Relaxed structures: I4/mmm NbPd3(101) on R-3m NaInSe2(01-12)

5 cells of NbPd3(101) on 3 of NaInSe2(01-12), with [1-3-1] along [01-1-1]; the film is strained by +3.8% and −3.4% in the plane and +0.6% along its normal. The learned potential PET-MAD placed the film on the substrate, for up to three pairs of terminations. DFT then relaxed up to 6 Å on each side of the interface, with the rest of the substrate held and the rest of the film rigid, and the same atoms of each slab alone.

The interface (21 In, 21 Na, 20 Nb, 60 Pd and 42 Se atoms), relaxed in r2SCAN+rVV10:
164
Lattice="0 7.27 0 -11.9385 0 0 0 0 50.4" pbc="T T F"
Se -11.913 5.424 6.939
Se -7.933 5.424 6.939
Se -3.954 5.424 6.939
Na -11.931 0.602 8.546
Na -7.951 0.602 8.546
Na -3.972 0.602 8.546
In -9.927 4.713 8.501
In -5.948 4.713 8.501
In -1.968 4.713 8.501
Se -7.964 3.268 9.982
Se -3.985 3.268 9.982
Se -0.005 3.268 9.982
Se -9.943 6.663 10.346
Se -5.964 6.663 10.346
Se -1.984 6.663 10.346
Na -9.947 1.908 11.785
Na -5.968 1.908 11.785
Na -1.988 1.908 11.785
In -11.937 5.431 11.811
In -7.957 5.431 11.811
In -3.978 5.431 11.811
Se -9.949 4.356 13.38
Se -5.969 4.356 13.38
Se -1.99 4.356 13.38
Se -7.959 0.382 13.493
Se -3.98 0.382 13.493
Se 0 0.382 13.493
Na -7.959 2.913 15.072
Na -3.98 2.913 15.072
Na 0 2.913 15.072
In -9.949 6.548 15.072
In -5.969 6.548 15.072
In -1.99 6.548 15.072
Se -7.959 5.445 16.65
Se -3.98 5.445 16.65
Se 0 5.445 16.65
Se -9.949 1.471 16.763
Se -5.969 1.471 16.763
Se -1.99 1.471 16.763
In -7.959 0.367 18.341
In -3.98 0.367 18.341
In 0 0.367 18.341
Na -9.949 4.003 18.341
Na -5.969 4.003 18.341
Na -1.99 4.003 18.341
Se -9.949 6.534 19.92
Se -5.969 6.534 19.92
Se -1.99 6.534 19.92
Se -7.959 2.56 20.033
Se -3.98 2.56 20.033
Se 0 2.56 20.033
In -9.949 1.457 21.611
In -5.969 1.457 21.611
In -1.99 1.457 21.611
Na -7.959 5.092 21.611
Na -3.98 5.092 21.611
Na 0 5.092 21.611
Se -7.959 0.353 23.19
Se -3.98 0.353 23.19
Se 0 0.353 23.19
Se -9.949 3.65 23.302
Se -5.969 3.65 23.302
Se -1.99 3.65 23.302
In -3.992 2.55 24.814
In -11.913 2.532 24.9
In -7.969 2.586 24.921
Na -9.956 6.116 24.921
Na -1.945 6.083 24.873
Na -5.976 6.167 24.852
Se -2.055 1.319 26.39
Se -5.903 1.599 26.446
Se -9.986 1.412 26.486
Se -7.932 4.736 26.529
Se -3.873 4.725 26.61
Se -0.032 4.424 26.825
Na -7.9 0.028 27.586
Na -11.87 7.021 27.698
Na -4.186 7.212 27.909
In -2.251 3.273 28.217
In -5.978 4.085 28.187
In -11.002 2.815 29.015
Se -9.101 5.911 29.713
Se -1.922 7.12 29.737
Se -6.62 1.376 29.762
Pd -3.728 1.771 30.342
Pd -8.644 3.12 30.417
Pd -1.322 4.45 30.419
Pd -6.056 5.895 30.363
Pd -10.99 0.309 30.456
Nb -1.117 1.97 31.205
Nb -5.836 3.416 31.224
Nb -8.431 0.537 31.418
Nb -10.742 4.801 31.354
Nb -3.645 6.241 31.403
Pd -3.322 3.715 32.111
Pd -5.646 0.721 32.16
Pd -10.471 2.248 32.182
Pd -8.069 5.153 32.179
Pd -0.915 6.531 32.193
Pd -3.016 1.056 32.999
Pd -7.776 2.561 33.031
Pd -0.695 3.925 33.095
Pd -5.498 5.381 33.108
Pd -10.267 6.847 33.097
Pd -0.4 1.307 33.904
Pd -5.146 2.752 33.9
Pd -9.95 4.227 33.923
Pd -2.806 5.67 33.915
Pd -7.562 7.155 33.912
Nb -4.905 0.145 34.793
Nb -9.686 1.602 34.823
Nb -2.546 3.032 34.825
Nb -7.329 4.498 34.834
Nb -0.16 5.952 34.822
Pd -2.295 0.424 35.662
Pd -7.061 1.886 35.667
Pd -11.845 3.327 35.679
Pd -4.686 4.783 35.682
Pd -9.452 6.242 35.679
Pd -11.577 0.693 36.554
Pd -4.413 2.147 36.554
Pd -9.189 3.601 36.554
Pd -2.026 5.055 36.554
Pd -6.801 6.509 36.554
Pd -8.929 0.968 37.436
Pd -1.766 2.422 37.436
Pd -6.542 3.876 37.436
Pd -11.317 5.33 37.436
Pd -4.154 6.784 37.436
Nb -6.298 1.251 38.314
Nb -11.073 2.705 38.314
Nb -3.91 4.159 38.314
Nb -8.686 5.613 38.314
Nb -1.523 7.067 38.314
Pd -10.815 0.078 39.188
Pd -3.652 1.532 39.188
Pd -8.428 2.986 39.188
Pd -1.265 4.44 39.188
Pd -6.04 5.894 39.188
Pd -8.174 0.353 40.046
Pd -1.01 1.807 40.046
Pd -5.786 3.261 40.046
Pd -10.561 4.715 40.046
Pd -3.398 6.169 40.046
Pd -5.541 0.642 40.906
Pd -10.316 2.096 40.906
Pd -3.153 3.55 40.906
Pd -7.929 5.004 40.906
Pd -0.766 6.458 40.906
Nb -2.889 0.911 41.861
Nb -7.665 2.365 41.861
Nb -0.501 3.819 41.861
Nb -5.277 5.273 41.861
Nb -10.052 6.727 41.861
Pd -0.284 1.224 42.654
Pd -5.059 2.678 42.654
Pd -9.835 4.132 42.654
Pd -2.672 5.586 42.654
Pd -7.447 7.04 42.654
Pd -9.514 1.441 43.497
Pd -2.351 2.895 43.497
Pd -7.127 4.349 43.497
Pd -11.902 5.803 43.497
Pd -4.739 7.257 43.497

The strained slab of I4/mmm NbPd3(101) alone (20 Nb and 60 Pd atoms), relaxed in r2SCAN+rVV10:
80
Lattice="0 7.27 0 -11.9385 0 0 0 0 26.88" pbc="T T F"
Pd -10.832 0.092 6.906
Pd -3.668 1.545 6.906
Pd -8.445 2.999 6.906
Pd -1.281 4.453 6.906
Pd -6.058 5.909 6.907
Nb -8.336 0.486 7.854
Nb -1.174 1.94 7.854
Nb -5.95 3.396 7.854
Nb -10.726 4.849 7.854
Nb -3.562 6.303 7.854
Pd -5.736 0.804 8.527
Pd -10.512 2.258 8.527
Pd -3.35 3.712 8.526
Pd -8.125 5.165 8.527
Pd -0.961 6.619 8.527
Pd -3.074 1.061 9.508
Pd -7.851 2.514 9.508
Pd -0.688 3.968 9.508
Pd -5.462 5.422 9.508
Pd -10.237 6.876 9.508
Pd -0.4 1.31 10.364
Pd -5.175 2.765 10.364
Pd -9.951 4.218 10.364
Pd -2.787 5.673 10.364
Pd -7.563 7.126 10.364
Nb -4.937 0.146 11.29
Nb -9.712 1.6 11.29
Nb -2.549 3.054 11.29
Nb -7.325 4.508 11.29
Nb -0.161 5.962 11.29
Pd -2.299 0.426 12.134
Pd -7.075 1.88 12.134
Pd -11.85 3.334 12.134
Pd -4.687 4.788 12.134
Pd -9.462 6.242 12.133
Pd -11.585 0.697 13.017
Pd -4.421 2.151 13.017
Pd -9.197 3.605 13.017
Pd -2.034 5.059 13.017
Pd -6.809 6.513 13.017
Pd -8.937 0.972 13.9
Pd -1.774 2.426 13.9
Pd -6.55 3.88 13.9
Pd -11.325 5.334 13.9
Pd -4.162 6.788 13.9
Nb -6.306 1.254 14.778
Nb -11.081 2.708 14.778
Nb -3.918 4.162 14.778
Nb -8.694 5.616 14.778
Nb -1.531 7.07 14.778
Pd -10.823 0.081 15.651
Pd -3.66 1.535 15.651
Pd -8.436 2.989 15.651
Pd -1.272 4.443 15.651
Pd -6.048 5.897 15.651
Pd -8.181 0.356 16.509
Pd -1.018 1.81 16.509
Pd -5.794 3.264 16.509
Pd -10.569 4.718 16.509
Pd -3.406 6.172 16.509
Pd -5.549 0.646 17.369
Pd -10.324 2.1 17.369
Pd -3.161 3.554 17.369
Pd -7.937 5.008 17.369
Pd -0.774 6.462 17.369
Nb -2.897 0.914 18.325
Nb -7.672 2.368 18.325
Nb -0.509 3.822 18.325
Nb -5.285 5.276 18.325
Nb -10.06 6.73 18.325
Pd -0.292 1.228 19.118
Pd -5.067 2.682 19.118
Pd -9.843 4.135 19.118
Pd -2.68 5.59 19.118
Pd -7.455 7.043 19.118
Pd -9.522 1.444 19.961
Pd -2.359 2.898 19.961
Pd -7.134 4.352 19.961
Pd -11.91 5.806 19.961
Pd -4.747 7.26 19.961

The interface (21 In, 21 Na, 20 Nb, 60 Pd and 42 Se atoms), relaxed in r2SCAN+rVV10:
164
Lattice="0 7.27 0 -11.9385 0 0 0 0 50.4" pbc="T T F"
Se -11.913 5.424 6.921
Se -7.933 5.424 6.921
Se -3.954 5.424 6.921
Na -11.931 0.602 8.529
Na -7.951 0.602 8.529
Na -3.972 0.602 8.529
In -9.927 4.713 8.484
In -5.948 4.713 8.484
In -1.968 4.713 8.484
Se -7.964 3.268 9.964
Se -3.985 3.268 9.964
Se -0.005 3.268 9.964
Se -9.943 6.663 10.329
Se -5.964 6.663 10.329
Se -1.984 6.663 10.329
Na -9.947 1.908 11.768
Na -5.968 1.908 11.768
Na -1.988 1.908 11.768
In -11.937 5.431 11.794
In -7.957 5.431 11.794
In -3.978 5.431 11.794
Se -9.949 4.356 13.363
Se -5.969 4.356 13.363
Se -1.99 4.356 13.363
Se -7.959 0.382 13.476
Se -3.98 0.382 13.476
Se 0 0.382 13.476
Na -7.959 2.913 15.054
Na -3.98 2.913 15.054
Na 0 2.913 15.054
In -9.949 6.548 15.054
In -5.969 6.548 15.054
In -1.99 6.548 15.054
Se -7.959 5.445 16.633
Se -3.98 5.445 16.633
Se 0 5.445 16.633
Se -9.949 1.471 16.746
Se -5.969 1.471 16.746
Se -1.99 1.471 16.746
In -7.959 0.367 18.324
In -3.98 0.367 18.324
In 0 0.367 18.324
Na -9.949 4.003 18.324
Na -5.969 4.003 18.324
Na -1.99 4.003 18.324
Se -9.949 6.534 19.903
Se -5.969 6.534 19.903
Se -1.99 6.534 19.903
Se -7.959 2.56 20.015
Se -3.98 2.56 20.015
Se 0 2.56 20.015
In -9.949 1.457 21.594
In -5.969 1.457 21.594
In -1.99 1.457 21.594
Na -7.959 5.092 21.594
Na -3.98 5.092 21.594
Na 0 5.092 21.594
Se -7.959 0.353 23.172
Se -3.98 0.353 23.172
Se 0 0.353 23.172
Se -9.949 3.65 23.285
Se -5.969 3.65 23.285
Se -1.99 3.65 23.285
In -3.929 2.482 24.783
In -8.03 2.558 24.827
Na -5.915 6.113 24.771
Na -9.96 6.159 24.879
Na -1.945 6.236 24.91
In -0.114 2.552 24.991
Se -6.035 1.391 26.222
Se -2.115 1.53 26.402
Se -9.992 1.439 26.497
Se -11.804 4.817 26.731
Se -7.886 4.795 26.662
Se -3.872 4.968 26.744
In -5.715 3.394 27.801
Na -0.527 7.265 27.96
Na -5.94 6.529 28.089
In -9.993 3.585 28.151
Na -9.543 6.727 28.533
In -2.848 5.159 29.257
Pd -7.644 3.985 29.435
Se -4.643 1.136 29.704
Se -0.393 2.291 29.772
Pd -2.32 0.462 30.336
Pd -4.935 3.604 30.324
Pd -0.298 5.067 30.282
Pd -9.671 2.101 30.383
Se -7.527 6.474 30.491
Pd -11.649 0.351 31.215
Pd -7.006 1.915 31.232
Pd -2.253 3.257 31.218
Pd -9.563 4.799 31.191
Pd -4.509 6.205 31.237
Nb -6.765 4.455 32.027
Nb -11.46 3.086 32.128
Nb -9.19 0.136 32.194
Nb -4.308 1.578 32.191
Nb -1.944 5.893 32.158
Pd -1.719 1.26 33.009
Pd -8.888 2.764 32.991
Pd -4.113 4.182 32.959
Pd -11.301 5.663 33.009
Pd -6.452 7.13 33.013
Pd -11.059 1.041 33.899
Pd -6.24 2.486 33.86
Pd -1.462 3.893 33.889
Pd -8.617 5.369 33.864
Pd -3.844 6.816 33.887
Pd -8.357 0.757 34.74
Pd -5.952 5.117 34.736
Pd -3.573 2.218 34.768
Pd -10.729 3.671 34.763
Pd -1.194 6.556 34.761
Nb -5.716 0.481 35.6
Nb -0.944 1.917 35.643
Nb -8.095 3.396 35.628
Nb -3.325 4.839 35.633
Nb -10.482 6.291 35.62
Pd -3.078 0.191 36.506
Pd -10.242 1.644 36.506
Pd -5.466 3.099 36.506
Pd -0.691 4.552 36.506
Pd -7.854 6.006 36.506
Pd -7.591 1.375 37.389
Pd -2.815 2.829 37.389
Pd -9.978 4.283 37.389
Pd -5.203 5.737 37.389
Pd -0.428 7.191 37.389
Pd -4.943 1.1 38.272
Pd -0.168 2.554 38.272
Pd -7.331 4.008 38.272
Pd -2.556 5.462 38.272
Pd -9.719 6.916 38.272
Nb -2.303 0.822 39.103
Nb -9.466 2.276 39.103
Nb -4.69 3.73 39.103
Nb -11.853 5.184 39.103
Nb -7.078 6.638 39.103
Pd -11.613 0.528 40.024
Pd -6.838 1.982 40.024
Pd -2.062 3.437 40.024
Pd -9.226 4.89 40.024
Pd -4.45 6.345 40.024
Pd -8.948 0.274 40.874
Pd -4.173 1.728 40.874
Pd -11.336 3.182 40.874
Pd -6.561 4.636 40.874
Pd -1.785 6.09 40.874
Pd -6.28 0.011 41.881
Pd -1.504 1.465 41.881
Pd -8.667 2.919 41.881
Pd -3.892 4.373 41.881
Pd -11.055 5.827 41.881
Nb -10.814 1.18 42.521
Nb -6.039 2.634 42.521
Nb -1.263 4.088 42.521
Nb -8.426 5.542 42.521
Nb -3.651 6.996 42.521
Pd -8.358 0.746 43.495
Pd -3.583 2.2 43.495
Pd -10.746 3.654 43.495
Pd -5.97 5.108 43.495
Pd -1.195 6.562 43.495

The strained slab of I4/mmm NbPd3(101) alone (20 Nb and 60 Pd atoms), relaxed in r2SCAN+rVV10:
80
Lattice="0 7.27 0 -11.9385 0 0 0 0 26.88" pbc="T T F"
Pd -2.494 0.664 6.914
Pd -9.657 2.118 6.914
Pd -4.881 3.572 6.914
Pd -0.106 5.026 6.914
Pd -7.269 6.48 6.914
Pd -11.71 0.455 7.753
Pd -6.935 1.909 7.753
Pd -2.159 3.363 7.753
Pd -9.322 4.817 7.753
Pd -4.547 6.271 7.753
Nb -9.096 0.153 8.557
Nb -4.321 1.607 8.557
Nb -11.484 3.061 8.557
Nb -6.709 4.515 8.557
Nb -1.933 5.969 8.557
Pd -1.702 1.311 9.49
Pd -8.865 2.765 9.49
Pd -4.09 4.219 9.49
Pd -11.253 5.673 9.49
Pd -6.478 7.127 9.49
Pd -11.011 1.027 10.359
Pd -6.236 2.481 10.359
Pd -1.461 3.935 10.359
Pd -8.624 5.389 10.359
Pd -3.848 6.843 10.359
Pd -8.358 0.758 11.218
Pd -3.583 2.212 11.218
Pd -10.746 3.666 11.218
Pd -5.971 5.12 11.218
Pd -1.195 6.574 11.218
Nb -5.719 0.474 12.094
Nb -0.943 1.928 12.094
Nb -8.106 3.382 12.094
Nb -3.331 4.837 12.094
Nb -10.494 6.29 12.094
Pd -3.087 0.19 12.977
Pd -10.25 1.644 12.977
Pd -5.475 3.098 12.977
Pd -0.699 4.552 12.977
Pd -7.862 6.006 12.977
Pd -7.599 1.374 13.86
Pd -2.824 2.828 13.86
Pd -9.987 4.282 13.86
Pd -5.212 5.736 13.86
Pd -0.436 7.19 13.86
Pd -4.952 1.1 14.742
Pd -0.177 2.554 14.742
Pd -7.34 4.008 14.742
Pd -2.564 5.462 14.742
Pd -9.727 6.916 14.742
Nb -2.311 0.822 15.573
Nb -9.474 2.276 15.573
Nb -4.699 3.73 15.573
Nb -11.862 5.184 15.573
Nb -7.087 6.638 15.573
Pd -11.622 0.528 16.494
Pd -6.847 1.982 16.494
Pd -2.071 3.436 16.494
Pd -9.234 4.89 16.494
Pd -4.459 6.344 16.494
Pd -8.957 0.274 17.344
Pd -4.182 1.728 17.344
Pd -11.345 3.182 17.344
Pd -6.569 4.636 17.344
Pd -1.794 6.09 17.344
Pd -6.288 0.011 18.351
Pd -1.513 1.465 18.351
Pd -8.676 2.919 18.351
Pd -3.901 4.373 18.351
Pd -11.064 5.827 18.351
Nb -10.823 1.179 18.992
Nb -6.047 2.634 18.992
Nb -1.272 4.088 18.992
Nb -8.435 5.541 18.992
Nb -3.66 6.995 18.992
Pd -8.367 0.746 19.965
Pd -3.591 2.2 19.965
Pd -10.754 3.654 19.965
Pd -5.979 5.108 19.965
Pd -1.204 6.562 19.965

The interface (21 In, 21 Na, 20 Nb, 60 Pd and 42 Se atoms), relaxed in r2SCAN+rVV10:
164
Lattice="0 7.27 0 -11.9385 0 0 0 0 50.4" pbc="T T F"
Se -11.913 5.424 6.803
Se -7.933 5.424 6.803
Se -3.954 5.424 6.803
Na -11.931 0.602 8.411
Na -7.951 0.602 8.411
Na -3.972 0.602 8.411
In -9.927 4.713 8.366
In -5.948 4.713 8.366
In -1.968 4.713 8.366
Se -7.964 3.268 9.846
Se -3.985 3.268 9.846
Se -0.005 3.268 9.846
Se -9.943 6.663 10.21
Se -5.964 6.663 10.21
Se -1.984 6.663 10.21
Na -9.947 1.908 11.649
Na -5.968 1.908 11.649
Na -1.988 1.908 11.649
In -11.937 5.431 11.676
In -7.957 5.431 11.676
In -3.978 5.431 11.676
Se -9.949 4.356 13.245
Se -5.969 4.356 13.245
Se -1.99 4.356 13.245
Se -7.959 0.382 13.358
Se -3.98 0.382 13.358
Se 0 0.382 13.358
Na -7.959 2.913 14.936
Na -3.98 2.913 14.936
Na 0 2.913 14.936
In -9.949 6.548 14.936
In -5.969 6.548 14.936
In -1.99 6.548 14.936
Se -7.959 5.445 16.515
Se -3.98 5.445 16.515
Se 0 5.445 16.515
Se -9.949 1.471 16.627
Se -5.969 1.471 16.627
Se -1.99 1.471 16.627
In -7.959 0.367 18.206
In -3.98 0.367 18.206
In 0 0.367 18.206
Na -9.949 4.003 18.206
Na -5.969 4.003 18.206
Na -1.99 4.003 18.206
Se -9.949 6.534 19.784
Se -5.969 6.534 19.784
Se -1.99 6.534 19.784
Se -7.959 2.56 19.897
Se -3.98 2.56 19.897
Se 0 2.56 19.897
In -9.949 1.457 21.476
In -5.969 1.457 21.476
In -1.99 1.457 21.476
Na -7.959 5.092 21.476
Na -3.98 5.092 21.476
Na 0 5.092 21.476
Se -7.959 0.353 23.054
Se -3.98 0.353 23.054
Se 0 0.353 23.054
Se -9.949 3.65 23.167
Se -5.969 3.65 23.167
Se -1.99 3.65 23.167
Na -10.075 6.145 24.559
In -0.036 2.548 24.733
In -7.981 2.578 24.745
Na -5.779 6.065 24.696
In -3.925 2.55 24.775
Na -2.071 6.197 24.822
Se -5.896 1.378 26.238
Se -1.94 1.533 26.298
Se -11.886 4.801 26.257
Se -10.082 1.564 26.395
Se -4.015 4.647 26.647
Na -8.085 7.151 26.616
Se -8.012 4.49 26.684
Na -0.083 7.094 27.577
In -1.83 3.799 28.101
In -6.022 3.358 28.166
In -10.212 3.673 28.347
Na -5.264 6.557 28.376
Se -3.557 1.274 29.279
Se -7.959 7.146 29.304
Se -0.151 1.179 29.875
Nb -0.307 3.779 30.623
Nb -9.753 0.899 30.809
Nb -5.224 2.446 30.814
Nb -7.406 5.108 30.79
Nb -2.764 6.605 30.814
Pd -9.613 3.488 31.293
Pd -4.808 4.984 31.408
Pd -0.085 6.326 31.398
Pd -2.543 2.067 31.542
Pd -7.129 0.622 31.564
Pd -9.361 6.07 32.303
Pd -4.58 0.309 32.418
Pd -11.854 1.751 32.424
Pd -2.166 4.613 32.363
Pd -7.072 3.188 32.482
Pd -11.444 4.414 33.24
Pd -1.945 0.004 33.263
Pd -9.122 1.5 33.254
Pd -4.337 3.008 33.302
Pd -6.687 5.839 33.261
Nb -6.448 1.204 34.209
Nb -1.692 2.665 34.187
Nb -8.885 4.148 34.177
Nb -4.069 5.586 34.167
Nb -11.237 7.011 34.171
Pd -3.812 0.952 35.041
Pd -10.999 2.392 35.023
Pd -1.437 5.279 35.024
Pd -8.606 6.75 35.012
Pd -6.229 3.84 35.052
Pd -1.166 0.653 35.909
Pd -8.346 2.121 35.912
Pd -3.575 3.585 35.929
Pd -10.736 5.021 35.917
Pd -5.951 6.479 35.91
Pd -10.469 0.389 36.793
Pd -5.693 1.843 36.793
Pd -0.918 3.297 36.793
Pd -8.081 4.751 36.793
Pd -3.306 6.205 36.793
Nb -7.838 0.106 37.672
Nb -3.062 1.56 37.672
Nb -10.225 3.014 37.672
Nb -5.45 4.468 37.672
Nb -0.674 5.922 37.672
Pd -0.428 1.271 38.55
Pd -7.591 2.725 38.55
Pd -2.815 4.179 38.55
Pd -9.978 5.633 38.55
Pd -5.203 7.087 38.55
Pd -9.717 1.001 39.409
Pd -4.941 2.455 39.409
Pd -0.166 3.909 39.409
Pd -7.329 5.363 39.409
Pd -2.554 6.817 39.409
Pd -7.078 0.719 40.262
Pd -2.302 2.173 40.262
Pd -9.465 3.627 40.262
Pd -4.69 5.081 40.262
Pd -11.853 6.535 40.262
Nb -4.449 0.431 41.279
Nb -11.612 1.885 41.279
Nb -6.837 3.339 41.279
Nb -2.061 4.793 41.279
Nb -9.224 6.247 41.279
Pd -1.784 0.168 41.991
Pd -8.947 1.622 41.991
Pd -4.172 3.076 41.991
Pd -11.335 4.53 41.991
Pd -6.56 5.984 41.991
Pd -6.312 1.335 42.915
Pd -1.536 2.789 42.915
Pd -8.699 4.243 42.915
Pd -3.924 5.697 42.915
Pd -11.087 7.151 42.915
Pd -3.671 1.058 43.658
Pd -10.834 2.512 43.658
Pd -6.058 3.966 43.658
Pd -1.283 5.42 43.658
Pd -8.446 6.874 43.658

The strained slab of I4/mmm NbPd3(101) alone (20 Nb and 60 Pd atoms), relaxed in r2SCAN+rVV10:
80
Lattice="0 7.27 0 -11.9385 0 0 0 0 25.92" pbc="T T F"
Nb -9.871 0.887 6.581
Nb -5.095 2.342 6.58
Nb -0.318 3.797 6.58
Nb -7.481 5.25 6.58
Nb -2.707 6.703 6.58
Pd -7.292 0.554 7.079
Pd -2.517 2.007 7.079
Pd -9.679 3.461 7.079
Pd -4.903 4.916 7.079
Pd -0.128 6.37 7.08
Pd -4.665 0.266 8.051
Pd -11.829 1.72 8.052
Pd -7.053 3.174 8.052
Pd -2.276 4.626 8.052
Pd -9.439 6.08 8.051
Pd -1.95 0.046 8.954
Pd -9.113 1.5 8.954
Pd -4.337 2.954 8.954
Pd -11.5 4.409 8.954
Pd -6.725 5.863 8.954
Nb -6.484 1.219 9.87
Nb -1.708 2.673 9.87
Nb -8.871 4.126 9.87
Nb -4.096 5.581 9.87
Nb -11.258 7.035 9.869
Pd -3.843 0.936 10.711
Pd -11.006 2.39 10.711
Pd -6.23 3.844 10.711
Pd -1.455 5.298 10.711
Pd -8.618 6.752 10.711
Pd -1.195 0.665 11.599
Pd -8.358 2.119 11.599
Pd -3.583 3.573 11.599
Pd -10.746 5.027 11.599
Pd -5.971 6.481 11.599
Pd -10.48 0.393 12.474
Pd -5.705 1.847 12.474
Pd -0.929 3.301 12.474
Pd -8.092 4.755 12.474
Pd -3.317 6.209 12.474
Nb -7.849 0.11 13.352
Nb -3.073 1.564 13.352
Nb -10.236 3.018 13.352
Nb -5.461 4.472 13.352
Nb -0.686 5.926 13.352
Pd -0.439 1.275 14.231
Pd -7.602 2.729 14.231
Pd -2.826 4.183 14.231
Pd -9.99 5.637 14.231
Pd -5.214 7.091 14.231
Pd -9.728 1.005 15.09
Pd -4.952 2.459 15.09
Pd -0.177 3.913 15.09
Pd -7.34 5.367 15.09
Pd -2.565 6.821 15.09
Pd -7.089 0.723 15.943
Pd -2.313 2.177 15.943
Pd -9.476 3.631 15.943
Pd -4.701 5.085 15.943
Pd -11.864 6.539 15.943
Nb -4.46 0.435 16.96
Nb -11.623 1.889 16.96
Nb -6.848 3.343 16.96
Nb -2.072 4.797 16.96
Nb -9.236 6.251 16.96
Pd -1.796 0.172 17.672
Pd -8.959 1.626 17.672
Pd -4.183 3.08 17.672
Pd -11.346 4.534 17.672
Pd -6.571 5.988 17.672
Pd -6.323 1.339 18.596
Pd -1.548 2.793 18.596
Pd -8.711 4.247 18.596
Pd -3.935 5.701 18.596
Pd -11.098 7.155 18.596
Pd -3.682 1.062 19.338
Pd -10.845 2.516 19.338
Pd -6.07 3.97 19.338
Pd -1.294 5.424 19.338
Pd -8.457 6.878 19.338
